Relaxed structures: Fm-3m LiCl(100) on Pcca BiGaO3(100)

4 cells of LiCl(100) on 1 of BiGaO3(100), with [001] along [010]; the film is strained by +1.2% and −2.8% in the plane and +0.9% along its normal. The learned potential PET-MAD placed the film on the substrate, for up to three pairs of terminations. DFT then relaxed up to 6 Å on each side of the interface, with the rest of the substrate held and the rest of the film rigid, and the same atoms of each slab alone.

The interface (14 Bi, 32 Cl, 14 Ga, 32 Li and 42 O atoms), relaxed in r2SCAN+rVV10:
134
Lattice="5.1431 0 0 0 9.8779 0 0 0 51.84" pbc="T T F"
O 3.679 4.163 6.645
O 3.116 6.975 6.752
O 1.654 9.649 6.767
Bi 4.786 5.827 7.097
Bi 0.261 1.045 7.53
Ga 2.668 8.46 7.668
Ga 2.75 3.908 8.171
O 0.973 4.083 8.348
O 4.213 9.347 8.28
O 3.402 2.423 9.043
O 3.691 5.306 9.251
O 1.954 7.8 9.274
O 1.083 0.722 9.525
Bi 0.042 3.749 10.323
Ga 2.566 6.405 10.329
Bi 0.038 8.764 10.262
Ga 2.596 1.407 10.358
O 1.085 5.54 11.014
O 3.913 0.478 11.206
O 1.838 2.521 11.655
O 3.322 7.296 11.775
O 3.956 4.435 12.18
O 1.187 9.374 12.18
Bi 0 1.125 13.021
Ga 2.572 3.549 13.021
Bi 0 6.064 13.021
Ga 2.572 8.488 13.021
O 1.187 4.435 13.862
O 3.956 9.374 13.862
O 3.289 2.47 14.374
O 1.854 7.408 14.374
O 1.187 0.504 14.886
O 3.956 5.443 14.886
Ga 2.572 1.39 15.728
Bi 0 3.814 15.728
Ga 2.572 6.329 15.728
Bi 0 8.753 15.728
O 3.956 0.504 16.569
O 1.187 5.443 16.569
O 1.854 2.47 17.081
O 3.289 7.408 17.081
O 3.956 4.435 17.593
O 1.187 9.374 17.593
Bi 0 1.125 18.434
Ga 2.572 3.549 18.434
Bi 0 6.064 18.434
Ga 2.572 8.488 18.434
O 1.187 4.435 19.275
O 3.956 9.374 19.275
O 1.844 7.351 19.741
O 3.302 2.51 19.788
O 1.215 0.467 20.258
O 4.074 5.563 20.404
Ga 2.546 1.405 21.085
Ga 2.607 6.41 21.142
Bi 5.136 3.838 21.153
Bi 5.106 8.763 21.183
O 3.999 0.634 21.931
O 1.478 5.274 22.104
O 1.814 2.452 22.418
O 3.241 7.638 22.368
O 4.156 4.325 23.131
O 1.031 9.47 23.068
Ga 2.375 4 23.226
Ga 2.401 8.437 23.811
Bi 4.893 1.048 23.89
O 3.555 9.549 24.711
O 1.449 4.108 24.777
Bi 0.067 5.658 24.762
O 1.533 7.187 24.838
Li 1.411 3.114 26.456
Li 3.572 0.036 26.614
Cl 1.067 0.441 26.625
Cl 3.829 3.043 26.675
Li 1.37 7.777 26.721
Cl 3.767 7.614 27.238
Cl 1.078 5.359 27.466
Li 3.519 5.247 27.62
Cl 3.692 0.396 29.645
Li 1.115 0.391 29.823
Cl 1.138 2.817 29.788
Cl 1.143 7.829 29.825
Li 3.729 7.833 29.754
Li 3.73 2.775 29.863
Li 1.081 5.32 29.93
Cl 3.678 5.265 29.911
Cl 1.128 0.37 32.374
Li 3.7 0.37 32.374
Li 1.128 2.839 32.374
Cl 3.7 2.839 32.374
Cl 1.128 5.309 32.374
Li 3.7 5.309 32.374
Li 1.128 7.778 32.374
Cl 3.7 7.778 32.374
Li 1.128 0.37 34.937
Cl 3.7 0.37 34.937
Cl 1.128 2.839 34.937
Li 3.7 2.839 34.937
Li 1.128 5.309 34.937
Cl 3.7 5.309 34.937
Cl 1.128 7.778 34.937
Li 3.7 7.778 34.937
Cl 1.128 0.37 37.5
Li 3.7 0.37 37.5
Li 1.128 2.839 37.5
Cl 3.7 2.839 37.5
Cl 1.128 5.309 37.5
Li 3.7 5.309 37.5
Li 1.128 7.778 37.5
Cl 3.7 7.778 37.5
Li 1.128 0.37 40.063
Cl 3.7 0.37 40.063
Cl 1.128 2.839 40.063
Li 3.7 2.839 40.063
Li 1.128 5.309 40.063
Cl 3.7 5.309 40.063
Cl 1.128 7.778 40.063
Li 3.7 7.778 40.063
Cl 1.128 0.369 42.597
Cl 3.699 2.838 42.597
Cl 1.128 5.308 42.597
Cl 3.699 7.777 42.597
Li 3.712 0.374 42.663
Li 1.14 2.843 42.663
Li 3.712 5.312 42.663
Li 1.14 7.782 42.663
Li 1.132 0.372 45.035
Li 3.704 2.842 45.035
Li 1.132 5.311 45.035
Li 3.704 7.781 45.035
Cl 3.704 0.369 45.217
Cl 1.132 2.839 45.217
Cl 3.704 5.308 45.217
Cl 1.132 7.778 45.217

The strained slab of Fm-3m LiCl(100) alone (32 Cl and 32 Li atoms), relaxed in r2SCAN+rVV10:
64
Lattice="5.1431 0 0 0 9.8779 0 0 0 32" pbc="T T F"
Cl 1.14 0.368 7.003
Cl 3.711 2.841 7.002
Cl 1.144 5.306 7.003
Cl 3.715 7.78 6.997
Li 3.715 0.367 7.19
Li 1.143 2.841 7.192
Li 3.713 5.308 7.194
Li 1.105 7.777 7.192
Li 1.137 0.374 9.544
Li 3.711 2.846 9.541
Li 3.7 7.783 9.541
Cl 3.71 0.37 9.622
Cl 1.137 2.839 9.623
Li 1.135 5.31 9.556
Cl 3.711 5.311 9.623
Cl 1.136 7.778 9.621
Cl 1.135 0.37 12.16
Li 3.707 0.37 12.16
Li 1.135 2.84 12.16
Cl 3.707 2.84 12.16
Cl 1.135 5.309 12.16
Li 3.707 5.309 12.16
Li 1.135 7.779 12.16
Cl 3.707 7.779 12.16
Li 1.135 0.37 14.723
Cl 3.707 0.37 14.723
Cl 1.135 2.84 14.723
Li 3.707 2.84 14.723
Li 1.135 5.309 14.723
Cl 3.707 5.309 14.723
Cl 1.135 7.779 14.723
Li 3.707 7.779 14.723
Cl 1.135 0.37 17.285
Li 3.707 0.37 17.285
Li 1.135 2.84 17.285
Cl 3.707 2.84 17.285
Cl 1.135 5.309 17.285
Li 3.707 5.309 17.285
Li 1.135 7.779 17.285
Cl 3.707 7.779 17.285
Li 1.135 0.37 19.848
Cl 3.707 0.37 19.848
Cl 1.135 2.84 19.848
Li 3.707 2.84 19.848
Li 1.135 5.309 19.848
Cl 3.707 5.309 19.848
Cl 1.135 7.779 19.848
Li 3.707 7.779 19.848
Cl 1.135 0.369 22.383
Li 3.719 0.374 22.449
Li 1.147 2.844 22.449
Cl 3.706 2.839 22.383
Cl 1.135 5.308 22.383
Li 3.719 5.313 22.449
Li 1.147 7.782 22.449
Cl 3.706 7.778 22.383
Li 1.139 0.373 24.82
Li 3.711 2.842 24.82
Li 1.139 5.311 24.82
Li 3.711 7.781 24.82
Cl 3.71 0.37 25.003
Cl 1.139 2.839 25.003
Cl 3.71 5.309 25.003
Cl 1.139 7.778 25.003
